Relaxed point defects in K2Sn2O3 (P41212)

Each is one defect in a periodic cell, named by the atoms that it adds and removes. Nearby atoms may have rearranged, and its site needn't be the most stable one. Unless it was free, the lattice is the bulk crystal's, which may come from another functional.

K in place of one O atom (K33O47Sn32, charge +1), loosely relaxed in r2SCAN+rVV10:
112
Lattice="11.7852 0 0 0 11.7852 0 0 0 16.582" pbc="T T T"
O 5.672 5.722 0.026
K 8.702 5.903 0.051
O 11.557 0.074 0.198
O 1.506 4.234 1.948
O 7.301 1.48 2.009
Sn 0.122 5.792 1.995
O 1.448 7.358 2.044
Sn 11.199 11.023 2.041
Sn 5.998 11.7 1.992
K 1.345 1.447 2.055
Sn 5.904 5.843 2.067
O 7.312 7.358 2.052
Sn 8.832 8.759 2.094
Sn 2.808 8.892 2.134
O 7.517 10.328 2.097
Sn 8.758 2.901 2.157
Sn 3.462 3.52 2.163
O 7.366 4.404 2.166
O 1.42 10.461 2.225
O 2.957 2.683 4.009
O 9.076 8.652 4.129
O 3.122 8.772 4.15
K 6.026 8.856 4.099
O 8.969 2.781 4.192
K 6.075 2.93 4.209
K 8.809 5.838 4.156
K 8.74 11.734 4.241
K 11.744 3.122 4.283
K 2.921 6.021 4.27
K 0.114 8.744 4.288
K 3.062 11.642 4.327
Sn 3.011 3.029 6.062
O 1.504 4.41 6.148
O 4.445 4.478 6.072
Sn 8.9 3.032 6.227
O 7.39 4.391 6.232
Sn 5.959 5.848 6.248
Sn 3.041 8.9 6.211
Sn 8.946 8.907 6.156
O 7.379 10.219 6.199
O 10.334 10.41 6.224
O 10.343 4.485 6.267
Sn 0.06 5.865 6.324
O 1.498 10.23 6.258
Sn 0.099 11.73 6.252
Sn 5.975 11.704 6.312
O 4.429 10.377 6.364
K 3.016 0.009 8.336
O 0.164 0.213 8.279
O 6.118 0.208 8.317
K 0.01 3.042 8.284
K 5.844 3.03 8.266
K 3.035 5.841 8.315
K 8.894 5.902 8.325
O 5.984 6.027 8.281
O 0.219 6.069 8.335
K 5.908 8.897 8.285
K 11.769 8.93 8.296
K 8.938 11.773 8.308
Sn 5.83 0.052 10.335
Sn 11.713 0.077 10.304
O 10.368 4.425 10.3
Sn 5.812 5.941 10.317
O 4.507 10.289 10.288
O 10.38 10.321 10.322
O 4.335 1.454 10.398
O 10.23 1.483 10.38
Sn 2.997 2.992 10.428
Sn 8.889 3.021 10.372
O 4.471 4.404 10.361
Sn 11.705 5.959 10.354
O 4.329 7.344 10.409
O 10.229 7.377 10.389
Sn 3.013 8.9 10.377
Sn 8.893 8.92 10.397
K 8.873 0.078 12.431
K 5.803 2.91 12.403
K 11.688 2.921 12.367
O 8.642 3.144 12.398
K 2.959 5.933 12.436
K 8.814 5.979 12.429
K 5.807 8.803 12.389
K 11.705 8.865 12.387
O 2.767 9.049 12.402
O 8.63 9.032 12.422
K 2.943 0.077 12.45
O 2.713 3.029 12.456
O 10.309 1.53 14.409
Sn 8.762 2.886 14.405
O 1.462 7.273 14.446
O 4.408 7.418 14.446
O 10.312 7.435 14.374
Sn 2.874 8.76 14.409
Sn 8.761 8.768 14.443
Sn 5.853 0.04 14.503
O 7.344 1.424 14.477
O 4.378 1.46 14.476
Sn 2.898 2.875 14.493
Sn 11.699 5.95 14.501
Sn 5.826 5.945 14.576
O 7.364 7.283 14.557
Sn 11.725 0.086 14.714
O 1.459 1.443 14.779
K 11.635 3.039 16.376
K 0.012 8.614 16.418
K 8.669 0.065 16.531
K 5.97 2.862 16.51
K 2.864 6.002 16.504
O 5.79 11.564 16.538
K 3.036 11.695 16.474
O 11.597 5.811 16.559
K 5.924 8.719 16.579

K in place of one O atom (K33O47Sn32, charge +3), relaxed in r2SCAN+rVV10:
112
Lattice="11.7852 0 0 0 11.7852 0 0 0 16.582" pbc="T T T"
O 5.69 5.716 0.024
K 8.758 5.966 0.003
O 11.331 11.772 0.252
K 1.409 1.518 1.426
O 1.667 4.314 1.872
O 7.24 1.552 2.014
Sn 0.151 5.794 1.983
Sn 5.993 5.799 2.021
Sn 5.97 11.744 1.979
O 1.4 7.398 2.072
O 7.192 7.446 2.059
Sn 2.8 8.877 2.145
O 1.385 10.468 2.123
Sn 11.206 10.984 2.088
Sn 8.789 2.871 2.174
Sn 3.528 3.596 2.236
O 7.525 4.49 2.161
Sn 8.729 8.799 2.199
O 7.502 10.403 2.213
O 2.993 2.76 3.982
O 3.085 8.807 4.149
O 9.007 2.757 4.197
K 8.889 5.799 4.24
O 9.041 8.609 4.179
K 5.944 8.895 4.182
K 6.14 2.908 4.264
K 0.02 3.091 4.276
K 2.999 11.681 4.325
K 8.72 11.743 4.336
K 2.899 6.078 4.372
K 0.084 8.7 4.369
O 4.486 4.445 6.004
Sn 3.032 3.039 6.08
O 1.547 4.428 6.143
O 7.434 4.387 6.24
Sn 3.01 8.924 6.228
Sn 8.894 8.888 6.222
O 1.475 10.247 6.246
O 7.348 10.213 6.216
O 10.31 10.358 6.247
Sn 8.927 3.003 6.251
O 10.387 4.425 6.283
Sn 0.063 5.843 6.346
Sn 5.982 5.822 6.262
O 4.401 10.39 6.349
Sn 0.047 11.71 6.252
Sn 5.951 11.71 6.325
K 3.009 0.022 8.345
O 0.152 0.227 8.255
O 6.102 0.215 8.319
K 0.029 3.036 8.31
K 5.838 3.012 8.306
K 8.886 5.888 8.343
O 0.25 6.041 8.347
O 5.935 5.952 8.288
K 5.881 8.868 8.294
K 11.76 8.912 8.317
K 8.913 11.774 8.338
K 3.032 5.832 8.354
Sn 5.83 0.039 10.335
Sn 11.714 0.077 10.283
O 10.335 4.444 10.273
Sn 5.798 5.917 10.332
Sn 3.011 8.885 10.347
O 4.48 10.3 10.268
O 10.365 10.338 10.331
O 4.355 1.464 10.414
O 10.252 1.5 10.375
Sn 8.886 3.014 10.355
Sn 11.698 5.955 10.359
O 4.347 7.348 10.395
O 10.25 7.397 10.366
Sn 8.893 8.92 10.38
Sn 2.978 2.961 10.478
O 4.427 4.405 10.481
K 11.645 2.961 12.323
K 5.814 8.797 12.348
K 2.977 0.02 12.386
K 8.909 0.074 12.405
K 5.816 2.889 12.398
O 8.65 3.154 12.384
K 2.95 5.902 12.422
K 8.819 5.991 12.397
K 11.706 8.887 12.365
O 2.763 9.027 12.371
O 8.623 9.024 12.406
O 2.612 2.871 12.517
O 7.338 1.426 14.439
O 10.348 1.553 14.4
Sn 8.752 2.886 14.373
O 1.455 7.289 14.433
O 4.406 7.331 14.391
O 10.312 7.448 14.373
Sn 2.908 8.719 14.357
Sn 8.766 8.788 14.416
Sn 5.891 0 14.464
O 4.348 1.353 14.493
Sn 2.936 2.836 14.537
Sn 5.876 5.925 14.544
Sn 11.702 5.976 14.469
O 7.362 7.314 14.583
Sn 0.001 0.163 14.775
O 1.472 1.53 15.252
K 11.441 3.207 16.311
K 6.007 2.852 16.435
K 2.873 6.016 16.438
K 0.038 8.636 16.372
K 3.181 11.481 16.384
K 8.623 0.069 16.504
K 5.892 8.715 16.51
O 5.862 11.546 16.523
O 11.599 5.875 16.559

K in place of one O atom (K33O47Sn32, charge -1), relaxed in r2SCAN+rVV10:
112
Lattice="11.7852 0 0 0 11.7852 0 0 0 16.582" pbc="T T T"
O 11.483 5.806 0.003
K 2.397 6.006 0.047
O 11.575 11.575 -0.001
K 2.867 11.725 0.041
K 8.791 11.733 0.043
K 5.886 8.648 0.114
O 7.056 4.278 1.727
O 1.428 1.47 1.949
O 7.481 7.248 1.94
Sn 8.642 2.973 2.042
Sn 5.967 11.638 2.05
Sn 0.052 11.75 2.024
O 7.377 1.345 2.082
Sn 2.82 2.953 2.068
O 1.361 4.405 2.081
Sn 11.685 5.857 2.054
O 1.26 7.388 2.088
Sn 2.829 8.739 2.129
Sn 8.825 8.742 2.179
O 7.392 10.209 2.212
O 1.498 10.319 2.159
Sn 6.134 5.892 2.786
O 3.08 2.768 4.085
K 5.942 2.927 4.145
K 0.049 2.971 4.108
O 8.909 3.021 4.067
K 2.885 5.842 4.129
K 2.934 11.714 4.137
O 9.002 8.639 4.215
O 3.095 8.674 4.16
K 0.087 8.896 4.174
K 5.982 8.888 4.234
K 8.84 11.744 4.161
K 8.993 5.874 4.364
Sn 8.894 3.033 6.13
Sn 3.074 3.064 6.115
O 1.497 4.355 6.135
O 4.47 4.542 6.088
Sn 6.012 5.918 6.222
Sn 3.029 8.931 6.187
Sn 8.934 8.947 6.235
O 1.514 10.309 6.194
O 7.423 10.32 6.231
O 4.454 10.403 6.228
O 10.358 10.416 6.246
O 7.428 4.403 6.323
O 10.363 4.453 6.348
Sn 0.095 5.828 6.303
Sn 0.091 11.772 6.265
Sn 5.973 11.763 6.251
K 5.878 8.873 8.247
K 3.049 0.04 8.296
K 8.938 0.044 8.307
O 0.216 0.218 8.291
O 6.056 0.291 8.262
K 0.036 3.051 8.285
K 5.89 3.155 8.288
K 3.153 5.893 8.293
K 8.871 5.879 8.332
O 5.978 5.978 8.29
O 0.287 6.059 8.317
K 0.044 8.939 8.276
O 4.449 10.367 10.229
Sn 5.826 0.097 10.276
Sn 11.771 0.092 10.317
Sn 11.76 5.973 10.328
O 4.405 7.432 10.254
Sn 8.946 8.935 10.346
O 10.418 10.357 10.336
O 4.354 1.5 10.445
O 10.307 1.515 10.388
Sn 8.927 3.028 10.394
O 10.397 4.456 10.351
Sn 5.919 6.014 10.358
O 10.318 7.423 10.351
Sn 3.062 3.078 10.466
O 4.542 4.473 10.495
Sn 3.032 8.895 10.451
K 5.871 8.999 12.213
K 8.888 5.982 12.349
K 8.896 0.087 12.409
K 11.712 2.936 12.44
O 8.674 3.093 12.422
K 2.925 5.944 12.437
K 11.744 8.841 12.42
O 8.637 9.003 12.366
K 2.971 0.053 12.472
K 5.842 2.886 12.45
O 2.765 3.081 12.495
O 3.023 8.911 12.514
Sn 5.893 6.139 13.787
O 10.32 1.5 14.421
O 10.212 7.396 14.367
Sn 8.742 8.826 14.401
O 7.39 1.259 14.497
O 4.407 1.366 14.499
Sn 2.953 2.822 14.512
Sn 8.739 2.829 14.452
Sn 11.639 5.968 14.532
O 1.347 7.377 14.5
Sn 2.974 8.642 14.539
Sn 5.857 11.687 14.528
Sn 11.75 0.053 14.557
O 1.472 1.427 14.634
O 7.252 7.478 14.645
O 4.279 7.055 14.854
K 6.006 2.394 16.537
K 11.726 2.867 16.54
K 8.65 5.888 16.469
K 11.733 8.79 16.539
K 5.086 5.082 16.574
O 5.803 11.482 16.578

K in place of one O atom (K33O47Sn32, charge +2, atomic moments summing to 0.6 μB), loosely relaxed in r2SCAN+rVV10:
112
Lattice="11.7852 0 0 0 11.7852 0 0 0 16.582" pbc="T T T"
O 5.688 5.722 0.028
K 8.733 5.958 0.031
O 11.363 11.72 0.191
K 1.388 1.506 1.506
O 1.597 4.273 1.882
O 7.244 1.545 2.012
Sn 0.146 5.795 1.995
Sn 5.965 5.845 2.046
O 7.26 7.433 2.043
Sn 5.988 11.729 1.985
O 1.424 7.384 2.069
Sn 2.815 8.879 2.136
O 1.449 10.487 2.125
Sn 11.244 11.03 2.091
Sn 8.768 2.893 2.166
Sn 3.499 3.566 2.227
O 7.47 4.478 2.171
Sn 8.788 8.805 2.173
O 7.527 10.4 2.207
O 2.963 2.71 3.997
O 3.097 8.798 4.148
K 5.979 8.881 4.148
O 8.992 2.764 4.192
K 6.119 2.927 4.24
K 0.016 3.071 4.248
K 8.866 5.818 4.209
O 9.05 8.619 4.179
K 2.924 6.059 4.332
K 0.091 8.712 4.333
K 2.996 11.675 4.302
K 8.741 11.743 4.314
O 4.478 4.449 6.027
Sn 3.026 3.03 6.069
O 1.538 4.423 6.137
Sn 8.92 3.01 6.236
O 7.427 4.395 6.24
Sn 3.016 8.919 6.217
Sn 8.905 8.894 6.21
O 1.475 10.24 6.248
O 7.353 10.216 6.217
O 10.38 4.434 6.274
Sn 0.064 5.844 6.328
Sn 5.974 5.828 6.266
O 10.312 10.375 6.263
Sn 0.058 11.717 6.267
Sn 5.954 11.71 6.314
O 4.404 10.391 6.351
K 3.013 0.015 8.338
O 0.166 0.216 8.278
O 6.101 0.213 8.314
K 0.022 3.035 8.294
K 5.834 3.015 8.293
K 3.036 5.826 8.338
K 8.891 5.888 8.329
O 0.245 6.048 8.335
O 5.944 5.951 8.298
K 5.885 8.872 8.289
K 11.761 8.919 8.308
K 8.918 11.776 8.33
Sn 5.831 0.039 10.329
Sn 11.715 0.078 10.3
O 10.337 4.441 10.268
Sn 5.797 5.916 10.337
Sn 11.698 5.955 10.347
O 4.484 10.296 10.276
O 10.364 10.337 10.333
O 4.354 1.46 10.412
O 10.246 1.499 10.376
Sn 8.881 3.016 10.354
O 4.342 7.346 10.395
O 10.248 7.394 10.365
Sn 3.01 8.885 10.357
Sn 8.892 8.92 10.378
Sn 2.978 2.959 10.473
O 4.426 4.404 10.479
K 11.644 2.961 12.33
K 2.977 0.022 12.4
K 8.903 0.077 12.413
K 5.81 2.885 12.405
O 8.644 3.156 12.382
K 2.946 5.906 12.432
K 8.819 5.994 12.407
K 5.811 8.789 12.358
K 11.705 8.883 12.373
O 2.76 9.022 12.38
O 8.619 9.021 12.401
O 2.611 2.87 12.504
O 7.336 1.433 14.443
O 10.341 1.561 14.392
Sn 8.752 2.892 14.379
O 1.454 7.295 14.448
O 4.4 7.341 14.396
O 10.309 7.463 14.374
Sn 2.903 8.73 14.375
Sn 8.754 8.789 14.416
Sn 5.89 0.004 14.476
O 4.348 1.357 14.486
Sn 2.931 2.839 14.532
Sn 11.694 5.987 14.492
Sn 5.862 5.922 14.561
O 7.356 7.309 14.566
Sn 0.005 0.166 14.751
O 1.47 1.539 15.221
K 11.458 3.188 16.333
K 0.02 8.661 16.404
K 3.165 11.518 16.42
K 8.648 0.063 16.519
K 5.989 2.858 16.471
K 2.874 6.006 16.468
K 5.913 8.709 16.538
O 5.865 11.538 16.523
O 11.587 5.874 16.567

K in place of one Sn atom (K33O48Sn31, charge -1), loosely relaxed in r2SCAN+rVV10:
112
Lattice="11.7852 0 0 0 11.7852 0 0 0 16.582" pbc="T T T"
K 0.039 2.704 0.018
O 5.75 5.714 0.009
K 8.791 5.904 0.011
K 2.875 5.889 0.054
K 0.083 8.857 0.05
K 2.544 11.754 0.198
O 7.287 1.485 2.024
Sn 0.08 5.8 2.012
Sn 6 5.82 2.034
O 1.398 7.327 2.033
O 7.329 7.382 2.031
Sn 5.947 11.726 2.007
O 1.513 1.577 2.124
Sn 2.953 2.916 2.145
Sn 8.799 2.856 2.095
O 7.521 4.433 2.117
Sn 8.796 8.791 2.096
O 7.482 10.352 2.094
O 1.608 4.477 2.168
Sn 2.946 8.691 2.171
O 1.661 10.174 2.23
K 11.46 11.697 2.253
O 9.087 2.712 4.125
K 0.191 2.996 4.102
K 5.987 2.973 4.105
O 9.058 8.711 4.127
K 0.177 8.781 4.091
K 5.959 8.836 4.106
K 2.857 11.738 4.057
O 3.233 2.836 4.21
K 2.992 5.773 4.183
K 8.862 5.828 4.155
O 3.19 8.512 4.239
K 8.681 11.71 4.233
Sn 3.079 3.014 6.214
Sn 8.956 3.008 6.152
O 1.502 4.328 6.238
O 7.392 4.324 6.154
O 10.33 4.514 6.249
Sn 3.026 8.894 6.221
Sn 8.916 8.908 6.155
O 1.438 10.191 6.181
O 7.337 10.213 6.178
O 10.262 10.439 6.232
Sn 0.068 11.708 6.219
Sn 0.11 5.825 6.263
Sn 6.003 5.833 6.288
O 4.39 10.418 6.284
Sn 5.935 11.724 6.279
O 4.448 4.529 6.366
O 0.164 0.211 8.234
K 8.914 -0.001 8.31
O 6.084 0.186 8.305
K 0.002 3.032 8.267
K 5.911 3.026 8.276
K 3.03 5.891 8.335
K 8.957 5.89 8.303
O 0.183 6.095 8.29
O 6.15 6.089 8.316
K 5.887 8.918 8.278
K 11.774 8.918 8.256
K 3.011 11.774 8.322
Sn 5.811 0.068 10.329
Sn 11.724 0.075 10.281
O 4.518 4.408 10.297
O 10.405 4.417 10.311
Sn 5.841 5.958 10.335
Sn 11.73 5.965 10.318
O 4.499 10.298 10.309
O 10.398 10.31 10.274
O 4.314 1.462 10.398
O 10.225 1.47 10.39
Sn 3.004 3.033 10.405
Sn 8.901 3.031 10.373
O 4.346 7.358 10.398
O 10.238 7.366 10.401
Sn 3.008 8.905 10.419
Sn 8.908 8.915 10.403
K 8.814 0.094 12.427
K 5.774 2.945 12.415
K 11.711 2.951 12.404
O 2.766 3.164 12.427
O 8.578 3.172 12.378
K 5.813 8.825 12.419
K 11.709 8.831 12.418
O 2.775 9.014 12.445
O 8.662 9.023 12.427
K 2.909 0.085 12.48
K 2.971 5.98 12.488
K 8.869 5.984 12.467
O 10.274 1.632 14.336
Sn 11.643 0.071 14.415
O 4.41 1.588 14.429
Sn 8.708 2.899 14.41
Sn 5.758 0.068 14.546
O 1.449 1.402 14.513
O 7.331 1.377 14.488
Sn 2.834 2.882 14.467
O 7.387 7.273 14.532
O 4.443 7.454 14.469
O 10.328 7.466 14.491
Sn 2.886 8.779 14.483
Sn 8.772 8.78 14.465
Sn 5.836 5.954 14.561
Sn 11.73 5.963 14.56
O 1.498 7.284 14.569
O 11.428 11.526 16.344
K 8.729 0.025 16.492
K 5.878 2.863 16.537
O 11.611 5.636 16.564
K 5.899 8.76 16.557
O 5.694 11.615 16.574

Sn in place of one O atom (K32O47Sn33, charge +2), loosely relaxed in r2SCAN+rVV10:
112
Lattice="11.7852 0 0 0 11.7852 0 0 0 16.582" pbc="T T T"
K 5.85 8.678 0.045
O 11.625 11.675 0.013
Sn 5.024 4.9 0.873
O 1.805 1.561 1.669
O 7.498 7.268 1.804
O 6.84 4.298 1.864
Sn 0.259 0.184 1.98
O 7.486 1.341 1.978
Sn 11.748 5.94 2.012
O 1.326 7.458 1.993
Sn 5.979 11.708 1.971
Sn 8.639 3 2.054
Sn 2.915 3.149 2.145
Sn 2.849 8.833 2.12
O 1.399 4.469 2.156
Sn 8.805 8.819 2.179
O 7.298 10.197 2.216
O 1.543 10.413 2.178
Sn 6.339 6.111 2.987
O 3.136 2.795 4.114
O 8.873 3.041 4.063
O 3.14 8.689 4.14
K 0.088 8.95 4.14
K 0.059 3.052 4.194
K 2.903 5.935 4.213
O 8.903 8.584 4.197
K 3.007 11.761 4.18
K 8.854 11.78 4.153
K 5.956 2.942 4.253
K 5.949 9.064 4.32
K 9.172 5.895 4.479
O 10.373 10.415 6.127
Sn 8.889 3.045 6.151
Sn 3.088 3.079 6.171
O 1.558 4.41 6.194
O 4.51 4.545 6.178
Sn 3.024 8.948 6.18
Sn 8.935 8.972 6.217
O 1.527 10.323 6.157
O 7.438 10.353 6.219
O 10.415 4.391 6.344
O 7.45 4.474 6.273
Sn 0.105 5.833 6.341
O 4.47 10.399 6.251
Sn 0.098 11.778 6.257
Sn 5.975 11.781 6.319
Sn 6.01 5.93 6.418
K 8.944 0.013 8.302
O 0.172 0.148 8.286
O 6.103 0.216 8.325
K 0.028 3.008 8.31
K 5.911 3.046 8.307
K 3.047 5.875 8.333
O 0.242 6.084 8.34
K 0.002 8.941 8.259
K 5.894 8.906 8.278
K 3.026 11.782 8.305
K 8.93 5.879 8.363
O 6.137 6.031 8.464
O 4.484 10.253 10.231
Sn 5.809 0.017 10.329
Sn 11.732 0.033 10.31
O 4.478 4.352 10.283
O 10.371 4.432 10.319
O 10.334 10.323 10.327
O 4.323 1.421 10.403
O 10.307 1.494 10.387
Sn 2.997 2.968 10.421
Sn 8.929 2.992 10.367
Sn 5.747 5.925 10.446
Sn 11.717 5.958 10.354
O 4.242 7.308 10.425
O 10.241 7.371 10.397
Sn 2.965 8.894 10.379
Sn 8.88 8.887 10.365
K 5.829 2.821 12.336
K 5.738 8.796 12.323
K 2.947 0.047 12.42
K 8.912 0.004 12.361
K 11.745 2.933 12.382
O 8.644 3.113 12.386
K 2.811 5.936 12.421
K 8.821 5.938 12.379
O 8.541 8.932 12.395
K 11.649 8.853 12.401
O 2.794 9.033 12.419
O 2.819 3.118 12.455
Sn 5.726 5.847 14.326
O 7.468 1.144 14.382
O 4.491 1.386 14.391
O 10.394 1.583 14.41
Sn 8.752 2.77 14.378
O 1.266 7.435 14.431
Sn 2.839 8.748 14.416
Sn 8.603 8.733 14.413
Sn 5.877 11.637 14.437
Sn 11.755 0.065 14.549
O 1.53 1.354 14.517
Sn 2.977 2.787 14.454
Sn 11.593 5.999 14.498
O 4.235 7.199 14.519
O 10.123 7.387 14.465
O 7.186 7.215 14.577
K 6.131 2.342 16.321
K 2.425 6.086 16.423
K 0.036 2.936 16.463
K 8.753 5.855 16.477
K 11.71 8.858 16.521
O 5.849 11.477 16.509
K 2.981 11.716 16.493
O 11.545 5.779 16.556
K 8.828 11.697 16.575

Sn in place of one O atom (K32O47Sn33, charge -2), loosely relaxed in r2SCAN+rVV10:
112
Lattice="11.7852 0 0 0 11.7852 0 0 0 16.582" pbc="T T T"
K 8.641 5.891 0.006
O 5.79 11.427 0.01
K 2.827 11.736 0.044
K 6.056 2.298 0.079
K 8.772 11.735 0.064
Sn 2.811 2.848 2.002
O 1.426 4.386 2.046
Sn 11.729 5.811 2.043
Sn 11.769 11.667 2.041
O 1.262 1.453 2.092
O 7.484 7.323 2.101
O 1.263 7.385 2.073
Sn 2.826 8.736 2.087
Sn 5.978 11.561 2.073
O 7.304 1.345 2.21
Sn 8.863 2.736 2.236
Sn 8.895 8.74 2.182
O 7.495 10.227 2.184
O 1.524 10.317 2.158
O 7.788 4.411 2.388
Sn 6.154 5.754 2.427
K 2.97 5.776 4.043
O 3.145 2.838 4.059
K 6.018 2.908 4.139
K 0.123 2.95 4.135
O 3.135 8.645 4.117
K 6.025 8.775 4.144
K 2.924 11.719 4.113
O 9.113 8.684 4.228
K 0.113 8.86 4.152
K 8.853 11.64 4.225
O 9.154 2.582 4.269
K 8.931 5.846 4.302
Sn 3.078 3.028 6.092
Sn 3.046 8.895 6.142
O 1.517 4.346 6.184
O 7.406 4.333 6.188
O 4.455 4.519 6.23
Sn 6.007 5.854 6.233
Sn 8.959 8.906 6.247
O 1.497 10.237 6.196
O 7.386 10.215 6.243
O 4.432 10.397 6.237
Sn 5.986 11.714 6.241
Sn 8.956 3.001 6.25
O 10.358 4.499 6.335
Sn 0.117 5.83 6.296
Sn 0.098 11.736 6.276
O 10.33 10.42 6.374
K 3.061 0.043 8.281
K 8.916 0.037 8.326
O 0.259 0.262 8.29
O 6.071 0.255 8.258
K 0.042 3.061 8.3
K 5.879 3.101 8.278
K 3.101 5.88 8.303
K 8.898 5.879 8.33
O 0.254 6.073 8.322
O 6.053 6.054 8.289
K 0.037 8.916 8.255
K 5.879 8.896 8.251
O 10.421 10.33 10.204
O 4.501 10.36 10.245
Sn 5.83 0.121 10.285
Sn 11.735 0.098 10.304
O 10.398 4.432 10.344
Sn 5.857 6.009 10.348
Sn 11.714 5.987 10.34
O 10.214 7.386 10.338
Sn 3.003 8.958 10.333
Sn 8.907 8.96 10.334
O 4.347 1.52 10.399
O 10.236 1.497 10.388
Sn 8.895 3.047 10.439
O 4.52 4.458 10.351
O 4.337 7.409 10.392
Sn 3.029 3.082 10.49
K 5.854 8.938 12.273
O 2.58 9.159 12.313
K 2.951 0.127 12.445
K 8.858 0.115 12.43
K 2.912 6.023 12.443
K 8.781 6.027 12.437
K 11.642 8.855 12.356
O 8.686 9.114 12.353
K 11.72 2.926 12.467
K 5.774 2.974 12.54
O 2.839 3.149 12.524
O 8.643 3.137 12.463
Sn 5.761 6.161 14.144
O 4.42 7.797 14.178
Sn 2.741 8.864 14.346
O 10.317 1.526 14.419
O 1.354 7.301 14.378
O 10.235 7.5 14.394
Sn 8.746 8.897 14.4
O 1.452 1.262 14.485
O 7.384 1.268 14.513
O 4.384 1.427 14.538
Sn 8.738 2.829 14.493
Sn 11.565 5.98 14.509
O 7.331 7.485 14.489
Sn 5.812 11.733 14.542
Sn 11.667 11.771 14.537
Sn 2.846 2.812 14.58
K 11.734 2.828 16.534
K 2.297 6.052 16.513
K 11.737 8.773 16.517
Sn 5.184 5.193 16.571
O 11.425 5.793 16.574
K 5.893 8.644 16.578
O 11.571 11.572 16.58

Sn in place of one O atom (K32O47Sn33, charge +1, atomic moments summing to 0.6 μB), loosely relaxed in r2SCAN+rVV10:
112
Lattice="11.7852 0 0 0 11.7852 0 0 0 16.582" pbc="T T T"
K 2.846 11.741 0.018
K 8.769 11.738 0.002
K 5.921 8.693 0.054
Sn 5.226 5.137 0.74
O 6.989 4.406 1.816
O 7.722 7.338 1.77
O 7.363 1.416 2.012
O 1.394 1.488 2.005
Sn 8.644 2.99 2.02
O 1.518 4.411 2.012
Sn 0.045 5.838 1.991
O 1.379 7.379 1.992
Sn 0.048 11.743 2.017
Sn 5.946 11.694 2.003
Sn 2.886 2.891 2.056
Sn 2.864 8.787 2.123
O 1.507 10.321 2.148
Sn 8.916 8.931 2.206
O 7.343 10.24 2.217
Sn 6.492 6.225 2.927
O 8.884 3.082 4.032
O 3.138 2.837 4.088
K 0.123 2.992 4.109
K 5.942 3.004 4.145
K 2.978 5.829 4.091
K 8.809 0.036 4.191
O 8.915 8.615 4.22
O 3.125 8.655 4.154
K 0.109 8.879 4.16
K 2.927 11.748 4.153
K 5.946 9.099 4.32
K 9.245 5.918 4.446
Sn 3.106 3.058 6.128
Sn 8.9 3.078 6.114
O 4.548 4.512 6.146
O 1.592 4.415 6.18
Sn 3.031 8.93 6.186
Sn 8.917 8.989 6.232
O 1.505 10.283 6.178
O 4.453 10.411 6.246
O 7.422 10.382 6.234
O 10.353 10.431 6.165
Sn 0.099 11.766 6.249
Sn 5.948 0.023 6.315
O 10.445 4.396 6.326
O 7.491 4.529 6.257
Sn 0.145 5.827 6.329
Sn 6.005 5.941 6.37
K 8.929 0.037 8.294
O 0.185 0.188 8.277
O 6.07 0.248 8.326
K 0.037 3.022 8.293
K 5.913 3.077 8.278
K 3.08 5.864 8.316
K 8.94 5.885 8.345
O 0.251 6.072 8.34
K 0.01 8.932 8.263
K 5.89 8.905 8.28
K 3.023 11.784 8.312
O 6.11 6.024 8.419
O 4.499 10.252 10.239
Sn 5.801 0.035 10.336
Sn 11.724 0.051 10.299
O 4.486 4.354 10.301
O 10.373 4.431 10.337
O 10.353 10.323 10.285
O 4.293 1.411 10.437
O 10.274 1.488 10.383
Sn 2.989 2.978 10.427
Sn 8.914 3.005 10.377
Sn 5.788 5.917 10.416
Sn 11.723 5.957 10.356
O 4.281 7.306 10.434
O 10.247 7.376 10.396
Sn 2.992 8.883 10.409
Sn 8.891 8.901 10.372
K 2.909 0.04 12.441
K 8.878 0.042 12.38
K 5.8 2.842 12.364
K 11.706 2.919 12.413
O 8.635 3.096 12.4
K 2.864 5.933 12.441
K 8.806 5.957 12.389
K 5.773 8.776 12.356
K 11.675 8.851 12.394
O 8.613 9.012 12.402
O 2.769 3.113 12.458
O 2.847 9.029 12.451
O 7.388 1.188 14.422
O 4.421 1.373 14.379
Sn 8.697 2.785 14.409
Sn 5.767 5.871 14.395
O 1.296 7.397 14.416
O 10.161 7.383 14.442
Sn 8.663 8.761 14.418
Sn 11.704 0.054 14.547
O 10.321 1.563 14.469
Sn 2.927 2.791 14.464
Sn 11.615 5.972 14.482
O 7.218 7.292 14.5
Sn 2.847 8.74 14.458
Sn 5.823 11.65 14.475
O 1.47 1.367 14.559
O 4.248 7.223 14.573
K 5.957 2.373 16.384
K 8.782 5.871 16.449
K 2.451 5.974 16.406
K 11.78 2.865 16.529
O 11.547 5.754 16.536
K 11.739 8.78 16.528
O 5.778 11.488 16.541
O 11.584 11.59 16.573
